Relaxed structures from a DFT study of Na on Y's site in YAl3N4 (Cm)

They can include metastable forms and reference structures, such as a clean host or a free molecule. Learned potentials proposed many of the starting structures, and made any amorphous part.

A periodic cell (Al27N36NaY8, charge -2), relaxed in r2SCAN:
72
Lattice="0 -9.8123 0 9.1326 0 5.0285 -8.6343 -4.9061 5.0669" pbc="T T T"
N 0.138 -4.905 1.299
N 0.153 -8.176 1.352
N 0.154 -1.633 1.352
Al 1.818 -8.213 2.055
Al 1.831 -4.904 2.058
Al 1.82 -1.593 2.056
Al -1.301 -8.204 2.419
Al -1.317 -4.908 2.438
Al -1.302 -1.611 2.419
N 4.723 -8.171 3.43
N -1.216 -6.543 3.436
N 4.713 -4.909 3.429
N -1.214 -3.272 3.435
N 4.725 -1.648 3.431
N -1.216 -9.814 3.466
N 1.28 -4.902 3.942
N 1.291 -11.438 3.974
N -4.637 -9.809 3.963
N 1.293 -8.179 3.972
N -4.643 -6.532 3.969
N -4.64 -3.274 3.968
Al -5.521 -11.452 4.475
Al 0.401 -9.809 4.475
Al -5.523 -8.169 4.477
Al 6.359 -8.206 4.457
Al 0.395 -6.546 4.465
Al -5.601 -4.903 4.495
Al 6.338 -4.904 4.456
Al 0.395 -3.259 4.465
Al 6.362 -1.599 4.459
Y 3.229 -8.176 5.029
Y -2.708 -6.54 5.043
Y 3.211 -4.905 5.035
Y -2.705 -3.274 5.044
Y 3.229 -1.635 5.03
Y -2.714 -9.812 5.053
Y -8.618 -8.106 5.058
N -2.567 -11.449 6.398
N 3.364 -9.811 6.38
N -2.568 -8.176 6.398
N 3.363 -6.544 6.377
N -2.544 -4.907 6.379
N 3.365 -3.268 6.377
N -5.811 -11.445 6.516
N 0.101 -9.809 6.521
N -5.811 -8.176 6.517
N 6.019 -8.177 6.51
N 0.103 -6.545 6.503
N 6.025 -4.906 6.499
N 0.105 -3.263 6.505
N 6.02 -1.631 6.51
N -5.765 -4.904 6.557
Al -0.86 -11.451 7.143
Al 5.069 -9.81 7.124
Al -0.861 -8.17 7.141
Al 5.063 -6.543 7.13
Al 5.065 -3.267 7.128
Al -0.845 -4.906 7.191
Al -4.05 -11.454 7.511
Al 1.88 -9.814 7.497
Al -4.051 -8.175 7.51
Al 1.875 -6.515 7.516
Al -4.006 -4.91 7.52
Al 1.874 -3.303 7.512
N 1.994 -4.908 8.449
N 2.021 -11.451 8.457
N 2.019 -8.18 8.459
N -1.432 -11.445 9.005
N -1.432 -8.174 9.005
N -1.477 -4.903 8.975
Y 0.515 -11.519 10.081
Na 0.471 -4.904 10.051

A periodic cell (Al27N36NaY8), relaxed in r2SCAN:
72
Lattice="0 -9.8123 0 9.1326 0 5.0285 -8.6343 -4.9061 5.0669" pbc="T T T"
Y 0.045 -6.851 0.165
Y 0.046 -2.952 0.16
N 0.142 -4.902 1.123
N 0.162 -0.818 1.447
N 0.164 -8.994 1.45
Al 1.795 -4.904 2.018
Al 1.918 -8.373 2.132
Al 1.917 -1.439 2.13
Al -1.303 -4.904 2.299
Al -1.373 -11.265 2.471
Al -1.372 -8.359 2.469
N -1.085 -6.606 3.215
N -1.087 -3.204 3.22
N 4.748 -4.907 3.387
N 4.694 -8.173 3.462
N 4.692 -1.641 3.461
N -1.335 -9.812 3.663
N 1.303 -4.906 3.891
N -4.594 -13.055 3.972
N 1.296 -11.404 3.968
N -4.708 -9.811 4.031
N 1.297 -8.22 3.97
N -4.592 -6.567 3.972
Al 6.327 -8.207 4.448
Al 0.454 -6.561 4.406
Al 0.452 -3.251 4.407
Al 6.323 -1.605 4.448
Al -5.564 -11.477 4.488
Al -5.564 -8.145 4.488
Al -5.511 -4.906 4.492
Al 6.406 -4.905 4.459
Al 0.359 -9.812 4.568
Y -2.6 -6.587 4.935
Y -2.603 -3.228 4.938
Y 3.245 -4.907 5.021
Y 3.211 -11.407 5.08
Y 3.212 -8.218 5.08
Y -2.835 -9.814 5.229
N -2.55 -4.909 6.224
N -2.566 -11.536 6.448
N -2.567 -8.093 6.446
N 3.368 -6.556 6.366
N 0.105 -6.538 6.449
N 3.367 -3.257 6.367
N -5.94 -11.517 6.52
N 6.021 -11.406 6.522
N 3.294 -9.813 6.491
N 6.021 -8.218 6.524
N -5.938 -8.105 6.52
N 6.021 -4.904 6.484
N 0.107 -3.277 6.45
N 0.077 -9.812 6.573
N -5.636 -4.905 6.561
Al 5.064 -6.552 7.12
Al -0.885 -4.907 7.065
Al 5.062 -3.258 7.121
Al -0.839 -11.479 7.187
Al 5.011 -9.811 7.187
Al -0.841 -8.146 7.187
Al -4.068 -11.499 7.532
Al -4.068 -8.126 7.531
Al 1.885 -6.508 7.495
Al -3.89 -4.906 7.52
Al 1.884 -3.307 7.498
Al 1.801 -9.814 7.606
N 2.1 -4.909 8.422
N 1.911 -8.13 8.549
N 1.91 -11.497 8.552
N -1.607 -4.906 8.845
N -1.341 -11.483 9.079
N -1.342 -8.139 9.079
Na 0.361 -4.901 9.595

A periodic cell (Al27N36NaY8, charge +2), relaxed in r2SCAN:
72
Lattice="0 -9.8123 0 9.1326 0 5.0285 -8.6343 -4.9061 5.0669" pbc="T T T"
Y 0.041 -6.821 0.179
Y 0.043 -2.987 0.178
N 0.144 -4.904 1.122
N 0.226 -10.477 1.624
N 0.226 -9.151 1.621
Al 1.827 -4.905 2.007
Al 2.153 -8.316 2.124
Al 2.15 -1.495 2.123
Al -1.339 -4.904 2.292
Al -1.491 -11.295 2.533
Al -1.49 -8.327 2.53
N -1.111 -6.602 3.204
N -1.111 -3.207 3.206
N 4.761 -4.905 3.396
N 4.641 -8.172 3.468
N 4.641 -1.638 3.468
N -1.389 -9.81 3.668
N 1.252 -11.382 3.84
N 1.254 -8.238 3.841
N 1.306 -4.906 3.861
N -4.718 -9.811 3.999
N -4.593 -6.567 3.955
N -4.595 -3.243 3.955
Al 6.301 -8.195 4.448
Al 0.434 -6.541 4.371
Al 0.433 -3.271 4.371
Al 6.3 -1.614 4.45
Al -5.56 -11.475 4.456
Al -5.56 -8.148 4.456
Al -5.492 -4.907 4.457
Al 6.407 -4.904 4.463
Al 0.318 -9.811 4.552
Y -2.616 -6.577 4.957
Y 3.246 -4.909 5.023
Y -2.618 -3.236 4.959
Y 3.142 -11.42 5.092
Y 3.146 -8.21 5.091
Y -2.883 -9.815 5.26
N -2.52 -4.908 6.242
N 3.354 -6.558 6.373
N 0.125 -6.545 6.421
N 0.129 -3.268 6.421
N 3.354 -3.26 6.375
N -5.899 -11.498 6.498
N -2.546 -11.538 6.457
N 6.017 -11.405 6.505
N 0.099 -9.812 6.542
N 3.281 -9.815 6.471
N 6.015 -8.219 6.506
N -5.899 -8.124 6.498
N -2.548 -8.089 6.457
N -5.57 -4.906 6.515
N 6.012 -4.905 6.471
Al 5.053 -6.544 7.114
Al -0.854 -4.906 7.056
Al 5.053 -3.268 7.114
Al -0.82 -11.478 7.18
Al 4.991 -9.812 7.172
Al -0.822 -8.147 7.18
Al 1.871 -6.506 7.502
Al -3.84 -4.905 7.536
Al 1.872 -3.309 7.504
Al -4.023 -11.482 7.553
Al 1.8 -9.814 7.609
Al -4.024 -8.141 7.554
N 2.062 -4.908 8.461
N 1.89 -11.496 8.563
N 1.89 -8.132 8.562
N -1.617 -4.904 8.855
N -1.334 -11.488 9.083
N -1.334 -8.132 9.084
Na 0.335 -4.904 9.643

A periodic cell (Al27N36NaY8, charge +4), relaxed in r2SCAN:
72
Lattice="0 -9.8123 0 9.1326 0 5.0285 -8.6343 -4.9061 5.0669" pbc="T T T"
Y 0.067 -2.686 0.082
Y 0.085 -6.538 0.234
N -0.893 -9.967 0.7
N -0.361 -8.775 1.033
N 0.057 -4.563 1.169
Al 1.982 -8.308 2.009
Al 1.762 -4.879 1.958
Al 2.549 -1.641 2.3
Al -1.342 -4.82 2.382
Al -1.487 -8.268 2.534
Al -1.701 -11.395 2.635
N -1.129 -6.565 3.244
N -1.261 -3.202 3.436
N 4.972 -4.927 3.497
N 4.63 -1.67 3.504
N -1.317 -9.844 3.553
N 4.959 -8.297 3.641
N 1.295 -8.271 3.749
N 1.334 -1.627 3.739
N 1.284 -4.917 3.82
N -4.639 -6.564 4.026
N 7.234 -6.611 4.037
N -4.75 -3.313 3.997
N -4.743 -9.894 4.071
Al 0.485 -6.619 4.238
Al 0.452 -3.253 4.286
Al 0.392 -9.837 4.395
Al -5.696 -11.516 4.468
Al -5.535 -8.206 4.518
Al -5.621 -4.971 4.512
Al 6.517 -4.817 4.636
Al 6.207 -1.79 4.68
N 7.246 -9.95 4.886
Al 6.341 -8.153 4.91
Y 3.261 -4.991 4.912
Y 3.181 -8.226 5.018
Y -2.633 -6.578 4.99
Y -2.797 -3.35 5.11
Y 3.094 -11.471 5.216
Y -2.813 -9.888 5.227
N -6.356 -11.546 6.295
N 0.267 -6.665 6.287
N 3.38 -6.574 6.339
N 3.414 -3.412 6.334
N -2.299 -11.58 6.425
N 0.191 -9.8 6.449
N -2.475 -8.151 6.404
N 0.324 -3.311 6.356
N 3.288 -9.781 6.464
N -2.3 -4.985 6.504
Al -0.484 -4.997 6.487
N -5.718 -8.221 6.555
N -5.579 -4.907 6.568
N 6.04 -4.915 6.563
N 5.854 -1.706 6.632
N 5.909 -8.206 6.743
Al -0.545 -11.469 7.061
Al -0.758 -8.179 7.119
Al 5.012 -6.526 7.197
Al 5.013 -3.374 7.202
Al 4.92 -9.822 7.275
Al 1.935 -6.564 7.488
Al 2.051 -3.412 7.515
Al 1.815 -9.797 7.576
Al -3.878 -8.249 7.573
Al -3.802 -4.914 7.613
Al -3.113 -11.534 8.026
N 1.791 -11.54 8.417
N 1.906 -5.012 8.534
N 1.923 -8.165 8.57
Na 0.007 -13.655 8.79
N -1.318 -8.075 9.079

A periodic cell (Al27N36NaY8, charge +4), relaxed in r2SCAN:
72
Lattice="0 -9.8123 0 9.1326 0 5.0285 -8.6343 -4.9061 5.0669" pbc="T T T"
Y 0.092 -2.656 0.08
Y 0.054 -6.469 0.204
N -0.746 -9.958 0.695
N -0.188 -8.789 1.093
N 0.049 -4.534 1.189
Al 1.802 -8.381 1.933
Al 1.765 -4.878 1.96
Al 2.545 -1.65 2.301
Al -1.352 -4.816 2.399
Al -1.467 -8.268 2.543
Al -1.719 -11.421 2.679
N -1.134 -6.558 3.247
N 4.984 -4.932 3.496
N -1.286 -3.222 3.479
N 4.637 -1.66 3.508
N -1.337 -9.854 3.559
N 4.986 -8.31 3.649
N 1.246 -8.28 3.733
N 1.315 -1.636 3.733
N 1.281 -4.926 3.814
N -4.644 -6.57 4.02
N -4.769 -3.318 3.991
N -4.753 -9.906 4.063
N 7.178 -6.61 4.119
Al 0.478 -6.62 4.238
Al 0.448 -3.267 4.281
Al 0.376 -9.839 4.388
Al -5.721 -11.525 4.461
Al -5.537 -8.214 4.515
Al -5.63 -4.982 4.505
Al 6.497 -4.794 4.666
Al 6.232 -1.758 4.697
Y 3.16 -8.229 4.949
Al 6.324 -8.165 4.947
Y 3.264 -4.979 4.895
N 7.318 -9.902 4.971
Y -2.641 -6.58 4.989
Y -2.833 -13.151 5.144
Y 3.087 -11.472 5.204
Y -2.836 -9.897 5.244
N -6.455 -11.564 6.257
N 0.263 -6.665 6.289
N 3.382 -6.59 6.305
N 3.422 -3.406 6.315
N 0.339 -3.325 6.339
N -2.261 -11.577 6.443
N 0.205 -9.794 6.429
N 3.304 -9.766 6.426
N -2.468 -8.153 6.406
N -2.311 -4.988 6.504
Al -0.49 -4.998 6.497
N -5.702 -8.224 6.551
N -5.611 -4.919 6.553
N 6.035 -4.909 6.587
N 5.871 -1.705 6.635
N 5.933 -8.207 6.776
Al -0.49 -11.481 6.983
Al -0.753 -8.174 7.121
Al 5.002 -6.532 7.193
Al 5.007 -3.371 7.203
Al 4.92 -9.821 7.269
Al 1.835 -9.785 7.547
Al 1.942 -6.572 7.466
Al 2.059 -3.418 7.494
Al -3.863 -8.245 7.591
Al -3.822 -4.91 7.609
Al -3.05 -11.538 8.06
N 1.771 -11.536 8.38
N 1.906 -5.016 8.511
N 1.923 -8.169 8.561
Na 0.029 -13.629 8.817
N -1.31 -8.057 9.092

A periodic cell (Al27N36NaY8, charge -1, atomic moments summing to 0.8 μB), relaxed in r2SCAN:
72
Lattice="0 -9.8123 0 9.1326 0 5.0285 -8.6343 -4.9061 5.0669" pbc="T T T"
Y 0.031 -3.147 0.019
N 0.141 -4.905 1.256
N 0.157 -8.307 1.392
N 0.157 -1.508 1.388
Al 1.864 -8.243 2.094
Al 1.829 -4.904 2.054
Al 1.865 -1.563 2.094
Al -1.347 -11.389 2.44
Al -1.347 -8.239 2.442
Al -1.32 -4.907 2.4
N 4.717 -8.172 3.434
N -1.18 -6.552 3.379
N 4.727 -4.909 3.42
N -1.18 -3.263 3.381
N 4.718 -1.648 3.435
N -1.241 -9.815 3.508
N 1.287 -4.903 3.929
N 1.301 -11.43 3.98
N -4.656 -9.809 3.979
N 1.301 -8.189 3.979
N -4.628 -6.541 3.973
N -4.629 -3.266 3.972
Al 6.35 -8.209 4.449
Al 6.351 -1.6 4.45
Al -5.53 -11.456 4.478
Al 0.394 -9.81 4.502
Al -5.53 -8.164 4.479
Al 0.415 -6.549 4.457
Al -5.575 -4.904 4.492
Al 6.357 -4.903 4.455
Al 0.415 -3.258 4.458
Y 3.232 -11.439 5.049
Y 3.232 -8.185 5.049
Y -2.675 -6.548 5.017
Y 3.221 -4.906 5.031
Y -2.676 -3.269 5.018
Y -8.605 -11.567 5.08
Y -2.742 -9.814 5.093
N -2.548 -4.909 6.347
N -2.568 -11.472 6.411
N 3.344 -9.812 6.41
N -2.568 -8.157 6.412
N 3.36 -6.543 6.38
N 3.36 -3.269 6.38
N -5.843 -11.458 6.519
N 0.093 -9.811 6.527
N -5.843 -8.163 6.52
N 6.017 -8.185 6.513
N 0.1 -6.544 6.487
N 6.024 -4.905 6.494
N 0.101 -3.267 6.488
N 6.017 -1.623 6.513
N -5.745 -4.903 6.561
Al -0.855 -11.458 7.15
Al 5.049 -9.81 7.138
Al 5.059 -6.542 7.127
Al 5.059 -3.267 7.127
Al -0.855 -8.166 7.151
Al -0.854 -4.906 7.162
Al -4.056 -11.463 7.516
Al 1.857 -9.814 7.517
Al -4.056 -8.167 7.516
Al 1.869 -6.51 7.506
Al -3.984 -4.91 7.519
Al 1.87 -3.309 7.505
N 2.015 -4.909 8.45
N 1.989 -11.459 8.474
N 1.987 -8.169 8.477
N -1.497 -4.904 8.948
N -1.403 -11.452 9.021
N -1.401 -8.167 9.023
Na 0.446 -4.904 9.953

A periodic cell (Al27N36NaY8, charge +1, atomic moments summing to 0.7 μB), relaxed in r2SCAN:
72
Lattice="0 -9.8123 0 9.1326 0 5.0285 -8.6343 -4.9061 5.0669" pbc="T T T"
Y 0.043 -6.829 0.175
Y 0.044 -2.97 0.167
N 0.144 -4.899 1.115
N 0.185 -9.096 1.527
N 0.184 -0.717 1.524
Al 1.809 -4.903 2.012
Al 2.022 -8.347 2.128
Al 2.021 -1.463 2.128
Al -1.319 -4.902 2.29
Al -1.438 -11.276 2.493
Al -1.437 -8.348 2.491
N -1.093 -6.609 3.194
N -1.096 -3.2 3.2
N 4.754 -4.905 3.385
N 4.67 -8.172 3.459
N 4.67 -1.639 3.458
N -1.36 -9.811 3.663
N 1.283 -11.399 3.914
N 1.285 -8.224 3.914
N 1.303 -4.905 3.873
N -4.714 -9.811 4.016
N -4.592 -6.567 3.959
N -4.597 -3.244 3.959
Al 6.312 -8.202 4.438
Al 0.448 -6.554 4.382
Al 0.446 -3.257 4.384
Al 6.311 -1.608 4.439
Al -5.565 -11.478 4.471
Al -5.563 -8.146 4.471
Al -5.501 -4.907 4.474
Al 6.409 -4.905 4.454
Al 0.348 -9.812 4.553
Y -2.602 -6.579 4.938
Y -2.607 -3.237 4.942
Y 3.243 -4.907 5.017
Y 3.186 -11.408 5.084
Y 3.187 -8.218 5.084
Y -2.856 -9.813 5.241
N -2.542 -4.909 6.226
N -2.559 -11.539 6.448
N -2.561 -8.088 6.446
N 3.36 -6.553 6.366
N 0.113 -6.54 6.431
N 0.114 -3.273 6.432
N 3.359 -3.261 6.368
N -5.93 -11.513 6.507
N 6.016 -11.406 6.507
N 3.286 -9.813 6.486
N 6.016 -8.218 6.508
N -5.927 -8.107 6.508
N -5.611 -4.905 6.536
N 6.018 -4.904 6.472
N 0.084 -9.812 6.555
Al 5.057 -6.546 7.113
Al -0.875 -4.907 7.05
Al 5.056 -3.265 7.114
Al -0.832 -11.479 7.178
Al 4.999 -9.811 7.18
Al -0.833 -8.146 7.177
Al -4.05 -11.491 7.536
Al -4.051 -8.131 7.535
Al 1.876 -6.507 7.492
Al -3.872 -4.905 7.521
Al 1.875 -3.308 7.494
Al 1.796 -9.813 7.605
N 2.083 -4.909 8.437
N 1.896 -11.498 8.556
N 1.899 -8.129 8.554
N -1.611 -4.905 8.841
N -1.335 -11.487 9.077
N -1.336 -8.134 9.076
Na 0.345 -4.892 9.601

A periodic cell (Al27N36NaY8, charge +3, atomic moments summing to 0.7 μB), relaxed in r2SCAN:
72
Lattice="0 -9.8123 0 9.1326 0 5.0285 -8.6343 -4.9061 5.0669" pbc="T T T"
Y 0.24 -3.108 0.195
N 0.152 -4.984 1.229
N 0.188 -8.532 1.397
N 1.046 -9.661 1.53
N 0.537 -1.14 1.489
Al 1.816 -4.988 2.07
Al 1.788 -7.997 2.301
Al -1.302 -4.938 2.385
Al 2.191 -1.832 2.389
Al -1.236 -11.344 2.533
Al -1.384 -8.252 2.517
N 4.065 -1.482 2.873
N -1.077 -3.234 3.29
N -1.196 -6.581 3.393
N 4.755 -4.865 3.423
N -1.175 -9.811 3.545
N 4.717 -8.155 3.474
N 6.901 -0.073 3.837
N -4.64 -6.572 3.925
Al -5.511 -4.926 3.857
N 1.291 -4.944 3.94
N -4.598 -3.301 3.912
N -4.592 -9.844 4
N 1.347 -11.487 4.099
N 1.274 -8.169 4.059
N 7.35 -3.238 4.066
Al -5.507 -11.485 4.444
Al -5.525 -8.223 4.417
Al 6.316 -8.134 4.532
Al 0.379 -6.54 4.518
Al 6.396 -4.899 4.485
Al 0.448 -3.295 4.49
Al 0.433 -9.841 4.593
Al 6.644 -1.672 4.722
Y 3.238 -4.923 5.04
Y -2.632 -3.233 4.968
Y -8.578 -11.638 5.075
Y 3.228 -8.19 5.099
Y -2.73 -6.536 5.067
Y 3.351 -1.602 5.052
Y -2.679 -9.782 5.155
N -2.442 -4.852 6.292
N -2.564 -11.482 6.407
N 3.373 -9.83 6.443
N -5.919 -8.312 6.443
N 3.395 -6.546 6.411
N 3.423 -3.256 6.368
N -5.843 -11.529 6.546
N 6.066 -8.21 6.521
N -2.542 -8.116 6.494
N 0.107 -6.562 6.495
N 6.056 -4.919 6.494
N 0.11 -3.265 6.479
N 6.124 -1.614 6.543
N 0.09 -9.816 6.561
Al 5.122 -6.578 7.088
Al -0.761 -4.914 7.059
Al 5.137 -3.274 7.082
Al -0.853 -11.466 7.156
Al 5.072 -9.809 7.178
Al -0.82 -8.159 7.206
Al -4.118 -8.194 7.419
Al 1.852 -3.245 7.418
Al -4.016 -11.458 7.533
Al 1.844 -9.836 7.531
Al 1.831 -6.568 7.453
Al -3.405 -4.91 7.819
N 1.915 -4.899 8.305
N 1.995 -11.475 8.488
N 1.952 -8.188 8.494
N -1.38 -11.475 9.042
Na 0.315 -4.909 9.731

A periodic cell (Al27N36NaY8, charge +3, atomic moments summing to 0.7 μB), relaxed in r2SCAN:
72
Lattice="0 -9.8123 0 9.1326 0 5.0285 -8.6343 -4.9061 5.0669" pbc="T T T"
Y 0.063 -2.647 0.069
Y 0.046 -6.501 0.221
N -0.819 -10.072 0.839
N -0.192 -8.797 1.173
N 2.176 -6.671 1.208
N 0.061 -4.546 1.154
Al 1.729 -8.41 1.942
Al 1.758 -4.886 1.955
Al 2.544 -1.651 2.317
Al -1.333 -4.778 2.374
Al -1.652 -11.275 2.537
Al -1.445 -8.26 2.537
N -1.128 -6.52 3.24
N -1.229 -3.121 3.366
N 4.972 -4.955 3.49
N 4.634 -1.661 3.472
N -1.349 -9.805 3.623
N 4.994 -8.336 3.635
N 1.245 -8.261 3.78
N 1.279 -4.905 3.815
N 1.343 -1.606 3.776
N -4.637 -6.579 4.011
N -4.729 -3.311 4.005
N 7.302 -3.171 4.022
N -4.773 -9.903 4.062
N 7.198 -6.634 4.067
Al 0.469 -6.596 4.256
Al 0.452 -3.236 4.275
Al 0.362 -9.821 4.445
Al -5.719 -11.538 4.476
Al -5.547 -8.211 4.515
Al -5.602 -4.975 4.505
Al 6.492 -4.809 4.648
Al 6.226 -1.735 4.673
N 7.311 -9.964 4.885
Al 6.365 -8.258 4.913
Y 3.181 -8.224 4.934
Y 3.257 -4.969 4.894
Y -2.634 -6.603 4.968
Y -2.745 -3.324 5.054
Y 3.141 -11.451 5.207
Y -2.858 -9.911 5.253
N 0.238 -6.648 6.32
N 3.384 -6.586 6.291
N 3.417 -3.397 6.316
N -2.28 -11.599 6.439
N 3.28 -9.743 6.435
N -2.478 -8.165 6.408
N -2.349 -4.983 6.439
N 0.306 -3.331 6.359
N 0.181 -9.806 6.48
N 5.83 -11.495 6.625
N -5.709 -8.227 6.558
Al -0.535 -4.991 6.57
N -5.642 -4.928 6.553
N 6.038 -4.901 6.572
N 5.941 -8.2 6.752
Al -0.53 -11.499 7.074
Al -0.77 -8.186 7.135
Al 5.014 -6.538 7.174
Al 5.013 -3.348 7.198
Al 4.911 -9.807 7.263
Al 1.947 -6.575 7.459
Al 2.029 -3.413 7.462
Al 1.821 -9.788 7.564
Al -3.872 -8.254 7.583
Al -3.842 -4.902 7.559
Al -3.065 -11.569 8.053
N 1.776 -11.549 8.394
N 1.975 -5.017 8.476
N 1.921 -8.159 8.564
Na 0.193 -13.717 8.993

A periodic cell (Al27N36NaY8, charge +3, net moment 1 μB), relaxed in HSE06:
72
Lattice="0 -9.8123 0 9.1326 0 5.0285 -8.6343 -4.9061 5.0669" pbc="T T T"
Y 0.246 -3.104 0.207
N 0.155 -4.98 1.23
N 0.183 -8.534 1.391
N 1.026 -9.658 1.534
N 0.535 -1.129 1.484
Al 1.821 -4.989 2.072
Al 1.774 -7.987 2.302
Al -1.298 -4.94 2.388
Al 2.186 -1.83 2.395
Al -1.235 -11.351 2.537
Al -1.383 -8.255 2.522
N 4.059 -1.49 2.882
N -1.088 -3.237 3.303
N -1.198 -6.582 3.4
N 4.758 -4.867 3.428
N -1.182 -9.818 3.549
N 4.72 -8.161 3.477
Al -5.505 -4.922 3.835
N 6.889 -0.076 3.829
N -4.633 -6.565 3.927
N 1.295 -4.941 3.942
N -4.588 -3.3 3.907
N -4.591 -9.841 4.002
N 1.342 -11.484 4.103
N 1.276 -8.164 4.06
N 7.362 -3.231 4.079
Al -5.507 -11.486 4.435
Al -5.524 -8.217 4.413
Al 6.315 -8.134 4.534
Al 0.378 -6.536 4.52
Al 6.4 -4.895 4.488
Al 0.446 -3.294 4.491
Al 0.428 -9.836 4.596
Al 6.635 -1.671 4.72
Y 3.243 -4.922 5.039
Y -2.634 -3.239 4.967
Y 3.342 -1.603 5.049
Y -8.573 -11.635 5.082
Y 3.232 -8.19 5.093
Y -2.726 -6.536 5.058
Y -2.682 -9.785 5.157
N -2.448 -4.858 6.288
N -2.567 -11.486 6.403
N 3.375 -9.826 6.439
N -5.922 -8.306 6.446
N 3.4 -6.548 6.405
N 3.43 -3.258 6.361
N -5.843 -11.533 6.547
N 6.069 -8.211 6.523
N -2.543 -8.115 6.484
N 0.106 -6.563 6.497
N 6.06 -4.922 6.495
N 0.108 -3.264 6.481
N 6.125 -1.613 6.537
N 0.086 -9.814 6.564
Al -0.763 -4.913 7.048
Al 5.126 -6.581 7.089
Al 5.144 -3.276 7.077
Al -0.857 -11.466 7.16
Al 5.072 -9.807 7.179
Al -0.824 -8.156 7.213
Al -4.115 -8.197 7.421
Al 1.857 -3.248 7.413
Al -4.01 -11.462 7.542
Al 1.848 -9.836 7.529
Al 1.836 -6.572 7.451
Al -3.413 -4.917 7.814
N 1.923 -4.901 8.297
N 1.99 -11.477 8.489
N 1.948 -8.191 8.503
N -1.371 -11.475 9.052
Na 0.315 -4.902 9.708

A periodic cell (Al27N36NaY8, charge +2), relaxed in HSE06:
72
Lattice="0 -9.8123 0 9.1326 0 5.0285 -8.6343 -4.9061 5.0669" pbc="T T T"
Y 0.053 -6.808 0.187
Y 0.054 -2.995 0.183
N 0.139 -4.902 1.126
N 0.215 -10.442 1.6
N 0.216 -9.183 1.598
Al 1.824 -4.904 2.012
Al 2.181 -8.301 2.142
Al 2.18 -1.508 2.142
Al -1.339 -4.904 2.3
Al -1.517 -11.302 2.528
Al -1.517 -8.322 2.525
N -1.121 -6.608 3.212
N -1.122 -3.203 3.215
N 4.767 -4.907 3.411
N 4.629 -8.169 3.463
N 4.629 -1.644 3.464
N -1.384 -9.811 3.653
N 1.271 -8.236 3.846
N 1.27 -1.574 3.846
N 1.302 -4.904 3.862
N -4.71 -9.81 4.007
N -4.59 -6.565 3.957
N 7.307 -6.587 4.026
N -4.593 -3.246 3.956
N 7.307 -3.223 4.025
Al 6.293 -8.195 4.44
Al 0.438 -6.551 4.365
Al 0.436 -3.259 4.367
Al 6.293 -1.616 4.44
Al -5.558 -11.475 4.455
Al 0.333 -9.812 4.545
Al -5.56 -8.148 4.455
Al -5.495 -4.907 4.459
Al 6.414 -4.905 4.474
Y -2.617 -6.577 4.96
Y 3.239 -4.908 5.015
Y -2.62 -3.233 4.96
Y 3.153 -11.42 5.099
Y 3.153 -8.207 5.098
Y -2.866 -9.82 5.247
N -2.526 -4.908 6.233
N 0.124 -6.544 6.424
N 3.351 -6.548 6.368
N 0.126 -3.271 6.427
N 3.35 -3.268 6.369
N -5.9 -11.491 6.492
N -2.542 -11.534 6.454
N 6.002 -11.405 6.502
N 0.097 -9.812 6.545
N 3.275 -9.814 6.475
N 6 -8.219 6.504
N -5.899 -8.128 6.493
N -2.544 -8.097 6.45
N -5.571 -4.905 6.525
N 6.016 -4.905 6.478
Al -0.86 -4.907 7.043
Al 5.047 -6.538 7.114
Al 5.047 -3.273 7.114
Al -0.815 -11.484 7.182
Al 4.981 -9.812 7.179
Al -0.818 -8.141 7.181
Al 1.876 -6.505 7.504
Al -3.833 -4.907 7.536
Al 1.876 -3.31 7.506
Al -4.008 -11.474 7.558
Al 1.797 -9.814 7.612
Al -4.008 -8.151 7.559
N 2.062 -4.908 8.467
N 1.887 -11.496 8.571
N 1.886 -8.132 8.569
N -1.635 -4.905 8.845
Na 0.316 -4.899 9.602

A periodic cell (Al27N36NaY8, charge +1, net moment 1 μB), relaxed in HSE06:
72
Lattice="0 -9.8123 0 9.1326 0 5.0285 -8.6343 -4.9061 5.0669" pbc="T T T"
Y 0.049 -6.819 0.174
Y 0.049 -2.979 0.169
N 0.137 -4.899 1.12
N 0.18 -10.519 1.533
N 0.182 -9.105 1.534
Al 1.808 -4.902 2.013
Al 2.027 -8.341 2.131
Al 2.026 -1.467 2.132
Al -1.324 -4.905 2.296
Al -1.446 -11.281 2.49
Al -1.447 -8.346 2.49
N -1.103 -6.612 3.205
N -1.104 -3.201 3.211
N 4.754 -4.908 3.391
N 4.667 -8.175 3.457
N 4.667 -1.642 3.458
N -1.359 -9.813 3.655
N 1.289 -11.398 3.917
N 1.29 -8.222 3.916
N 1.303 -4.903 3.873
N -4.713 -9.81 4.019
N -4.587 -6.564 3.959
N -4.59 -3.243 3.958
Al 6.31 -8.203 4.434
Al 0.446 -6.555 4.381
Al 0.445 -3.253 4.384
Al 6.309 -1.605 4.434
Al -5.565 -11.478 4.468
Al -5.564 -8.142 4.468
Al -5.499 -4.905 4.469
Al 6.411 -4.904 4.457
Al 0.349 -9.81 4.553
Y -2.603 -6.58 4.941
Y -2.605 -3.236 4.943
Y 3.243 -4.906 5.011
Y 3.19 -11.409 5.083
Y 3.19 -8.216 5.083
Y -2.852 -9.814 5.234
N -2.545 -4.909 6.222
N -2.558 -11.536 6.441
N -2.559 -8.092 6.439
N 3.359 -6.551 6.358
N 0.112 -6.54 6.432
N 0.114 -3.272 6.435
N 3.359 -3.263 6.36
N -5.932 -11.51 6.503
N 6.011 -11.404 6.507
N 3.282 -9.813 6.48
N 6.01 -8.218 6.509
N -5.929 -8.108 6.504
N -5.615 -4.904 6.541
N 6.019 -4.904 6.473
N 0.084 -9.811 6.557
Al -0.876 -4.906 7.047
Al 5.056 -6.544 7.111
Al 5.055 -3.266 7.111
Al -0.831 -11.481 7.179
Al 4.994 -9.811 7.181
Al -0.832 -8.143 7.178
Al -4.042 -11.493 7.537
Al -4.042 -8.136 7.536
Al 1.881 -6.508 7.494
Al -3.873 -4.909 7.518
Al 1.881 -3.311 7.495
Al 1.797 -9.815 7.607
N 2.086 -4.911 8.436
N 1.894 -11.501 8.56
N 1.895 -8.13 8.559
N -1.612 -4.904 8.838
N -1.331 -11.488 9.082
N -1.331 -8.131 9.081
Na 0.346 -4.895 9.595
